Relaxed structures from a DFT study of Al substituting for W at the (114)[1-10] symmetric tilt grain boundary in C11b WSi2

They can include metastable forms and reference structures, such as a clean host or a free molecule. Learned potentials proposed many of the starting structures, and made any amorphous part.

A slab (AlSi96W47), relaxed in r2SCAN with the first 24 atoms held:
144
Lattice="6.8128 -5.9878 0 6.8128 5.9878 0 0 0 37.21" pbc="T T F"
Si 1.984 0.124 16.901
Si 6.526 0.124 16.901
Si 11.068 0.124 16.901
Si 6.538 -2.527 17.208
Si 4.267 3.461 17.208
Si 8.809 3.461 17.208
W 6.48 -5.102 17.763
W 4.209 0.886 17.763
W 8.751 0.886 17.763
Si 4.564 -1.54 18.155
Si 9.106 -1.54 18.155
Si 6.835 4.448 18.155
Si 7.688 -3.392 19.041
Si 5.416 2.596 19.041
Si 9.958 2.596 19.041
W 2.389 -0.975 19.374
W 6.931 -0.975 19.374
W 11.473 -0.975 19.374
Si 2.749 1.519 19.88
Si 7.291 1.519 19.88
Si 11.833 1.519 19.88
Si 4.812 -1.76 20.519
Si 9.355 -1.76 20.519
Si 7.083 4.228 20.519
Si 6.553 -5.512 6.497
Si 4.282 0.476 6.497
Si 8.824 0.476 6.497
W 2.011 0.801 7.522
W 6.553 0.801 7.522
W 11.095 0.801 7.522
Si 1.989 -1.67 7.927
Si 6.531 -1.67 7.927
Si 11.073 -1.67 7.927
Si 6.546 -4.018 8.268
Si 4.275 1.97 8.268
Si 8.817 1.97 8.268
W 4.268 -0.77 8.923
W 8.81 -0.77 8.923
W 6.539 5.218 8.923
Si 4.272 -3.314 9.294
Si 8.814 -3.314 9.294
Si 6.543 2.674 9.294
Si 1.999 0.068 9.887
Si 6.541 0.068 9.887
Si 11.082 0.068 9.887
W 6.542 -2.485 10.414
W 4.271 3.503 10.414
W 8.813 3.503 10.414
Si 6.541 -5.044 10.833
Si 4.27 0.944 10.833
Si 8.812 0.944 10.833
Si 4.27 -1.641 11.351
Si 8.812 -1.641 11.351
Si 6.541 4.347 11.351
W 8.813 -4.192 11.864
W 6.542 1.796 11.864
W 11.084 1.796 11.864
Si 1.999 -0.769 12.36
Si 6.541 -0.769 12.36
Si 11.083 -0.769 12.36
Si 6.542 -3.347 12.845
Si 4.271 2.641 12.845
Si 8.812 2.641 12.845
W 4.27 0.079 13.333
W 8.812 0.079 13.333
W 13.354 0.079 13.334
Si 4.269 -2.494 13.858
Si 8.811 -2.494 13.858
Si 6.54 3.494 13.858
Si 2 0.923 14.329
Si 6.542 0.923 14.329
Si 11.084 0.923 14.329
W 1.998 -1.629 14.841
W 6.54 -1.629 14.84
W 11.082 -1.629 14.841
Si 6.549 -4.224 15.323
Si 4.278 1.764 15.323
Si 8.82 1.763 15.323
Si 4.258 -0.766 15.773
Si 8.8 -0.766 15.773
Si 6.529 5.222 15.773
W 4.295 -3.345 16.299
W 8.837 -3.345 16.299
W 6.566 2.642 16.299
W 7.212 -5.218 20.925
W 4.942 0.767 20.927
W 9.482 0.768 20.928
Si 7.105 -2.659 21.405
Si 4.834 3.327 21.406
Si 9.375 3.327 21.405
Si 2.626 -0.077 21.88
Si 7.168 -0.081 21.88
Si 11.708 -0.076 21.879
W 4.873 -3.504 22.369
W 9.415 -3.505 22.369
W 7.143 2.481 22.372
Si 4.882 -0.915 22.923
Si 9.438 -0.915 22.924
Si 7.16 5.07 22.911
Si 7.148 -4.348 23.365
Si 4.876 1.633 23.363
Si 9.42 1.633 23.363
W 2.616 -1.789 23.854
W 7.163 -1.787 23.868
W 4.896 4.2 23.854
Si 2.606 0.78 24.381
Si 7.156 0.778 24.38
Si 11.704 0.78 24.38
Si 7.159 3.34 24.845
Si 4.88 -2.638 24.854
Si 9.437 -2.638 24.854
W 0.345 -0.068 25.352
W 4.88 -0.071 25.369
W 9.436 -0.07 25.37
Si 7.158 -3.51 25.846
Si 4.898 2.486 25.854
Si 9.418 2.486 25.853
Si 7.158 -0.889 26.331
Si 2.618 -0.912 26.371
Si 11.698 -0.912 26.372
W 7.159 1.627 26.803
W 2.604 1.653 26.804
W 11.714 1.653 26.805
Si 4.828 -1.805 27.344
Si 9.488 -1.806 27.345
Si 7.158 4.184 27.303
Si 7.158 -5.258 27.843
Si 4.905 0.791 27.949
Si 9.41 0.791 27.949
W 4.942 3.352 28.241
W 9.374 3.352 28.241
Al 7.157 -2.567 28.396
Si 2.6 0.103 28.962
Si 11.718 0.099 28.959
Si 7.159 0.235 29.146
Si 7.157 2.503 29.303
Si 4.546 -3.57 29.393
Si 2.959 2.42 29.396
W 4.947 -1.146 29.703
W 9.371 -1.143 29.703
W 7.159 4.931 29.693
Si 2.644 -1.471 30.69
Si 11.674 -1.47 30.692
Si 7.159 -1.409 30.821

A slab (AlSi96W47), relaxed in r2SCAN with the first 24 atoms held:
144
Lattice="6.8128 -5.9878 0 6.8128 5.9878 0 0 0 37.21" pbc="T T F"
Si 1.984 0.124 16.901
Si 6.526 0.124 16.901
Si 11.068 0.124 16.901
Si 6.538 -2.527 17.208
Si 4.267 3.461 17.208
Si 8.809 3.461 17.208
W 6.48 -5.102 17.763
W 4.209 0.886 17.763
W 8.751 0.886 17.763
Si 4.564 -1.54 18.155
Si 9.106 -1.54 18.155
Si 6.835 4.448 18.155
Si 7.688 -3.392 19.041
Si 5.416 2.596 19.041
Si 9.958 2.596 19.041
W 2.389 -0.975 19.374
W 6.931 -0.975 19.374
W 11.473 -0.975 19.374
Si 2.749 1.519 19.88
Si 7.291 1.519 19.88
Si 11.833 1.519 19.88
Si 4.812 -1.76 20.519
Si 9.355 -1.76 20.519
Si 7.083 4.228 20.519
Si 6.555 -5.517 6.481
Si 4.262 0.473 6.482
Si 8.815 0.496 6.47
W 6.547 0.801 7.539
W 11.082 0.796 7.539
Al 2 0.952 7.46
Si 6.675 -1.653 7.919
Si 10.94 -1.657 7.92
Si 1.998 -1.694 7.954
Si 6.38 -3.986 8.276
Si 8.814 1.888 8.331
Si 4.43 1.994 8.283
W 4.262 -0.762 8.906
W 6.547 5.225 8.906
W 8.811 -0.74 8.954
Si 4.231 -3.31 9.307
Si 8.811 -3.245 9.342
Si 6.579 2.68 9.306
Si 1.998 0.031 9.9
Si 6.531 0.075 9.903
Si 11.093 0.074 9.903
W 6.54 -2.482 10.398
W 4.269 3.506 10.399
W 8.811 3.507 10.424
Si 6.543 -5.041 10.823
Si 4.266 0.947 10.822
Si 8.811 0.95 10.859
Si 4.267 -1.633 11.352
Si 8.812 -1.629 11.364
Si 6.542 4.354 11.352
W 8.813 -4.19 11.845
W 6.538 1.796 11.869
W 11.087 1.796 11.869
Si 1.999 -0.764 12.36
Si 6.538 -0.766 12.365
Si 11.084 -0.766 12.366
Si 6.534 -3.347 12.844
Si 4.278 2.641 12.845
Si 8.812 2.641 12.849
W 4.268 0.081 13.329
W 8.811 0.077 13.339
W 13.355 0.081 13.33
Si 4.268 -2.495 13.859
Si 8.81 -2.497 13.858
Si 6.54 3.494 13.859
Si 2 0.923 14.326
Si 6.542 0.924 14.333
Si 11.084 0.924 14.333
W 1.998 -1.629 14.841
W 6.54 -1.629 14.836
W 11.081 -1.629 14.836
Si 6.55 -4.224 15.323
Si 4.276 1.764 15.323
Si 8.819 1.764 15.326
Si 4.257 -0.765 15.772
Si 8.8 -0.766 15.775
Si 6.53 5.223 15.773
W 4.297 -3.345 16.297
W 8.837 -3.344 16.296
W 6.565 2.643 16.297
W 7.211 -5.22 20.922
W 4.939 0.768 20.923
W 9.481 0.768 20.922
Si 7.104 -2.661 21.407
Si 4.833 3.327 21.407
Si 9.375 3.327 21.407
Si 2.624 -0.078 21.88
Si 7.166 -0.077 21.88
Si 11.708 -0.078 21.88
W 4.871 -3.505 22.366
W 9.413 -3.505 22.366
W 7.142 2.483 22.366
Si 4.888 -0.915 22.922
Si 9.43 -0.915 22.922
Si 7.159 5.073 22.922
Si 7.147 -4.355 23.364
Si 4.876 1.633 23.365
Si 9.418 1.633 23.364
W 2.619 -1.788 23.858
W 7.161 -1.788 23.858
W 4.89 4.2 23.858
Si 2.612 0.771 24.374
Si 7.154 0.771 24.374
Si 11.695 0.771 24.374
Si 4.887 -2.641 24.848
Si 9.429 -2.641 24.848
Si 7.158 3.347 24.848
W 0.344 -0.067 25.352
W 4.885 -0.067 25.352
W 9.427 -0.067 25.352
Si 7.157 -3.502 25.862
Si 4.886 2.485 25.862
Si 9.428 2.485 25.862
Si 2.615 -0.918 26.382
Si 7.156 -0.918 26.382
Si 11.698 -0.918 26.382
W 2.617 1.642 26.795
W 7.159 1.642 26.795
W 11.7 1.642 26.794
Si 4.886 -1.794 27.327
Si 9.428 -1.794 27.327
Si 7.157 4.194 27.327
Si 7.157 -5.173 27.925
Si 4.886 0.815 27.925
Si 9.428 0.815 27.925
W 7.157 -2.631 28.287
W 4.886 3.356 28.287
W 9.428 3.356 28.287
Si 2.617 0.11 28.946
Si 7.159 0.11 28.945
Si 11.701 0.11 28.946
Si 4.884 -3.529 29.288
Si 9.426 -3.529 29.288
Si 7.155 2.459 29.288
W 4.891 -1.059 29.691
W 9.433 -1.059 29.691
W 7.162 4.929 29.691
Si 2.62 -1.388 30.715
Si 7.162 -1.388 30.714
Si 11.704 -1.388 30.715
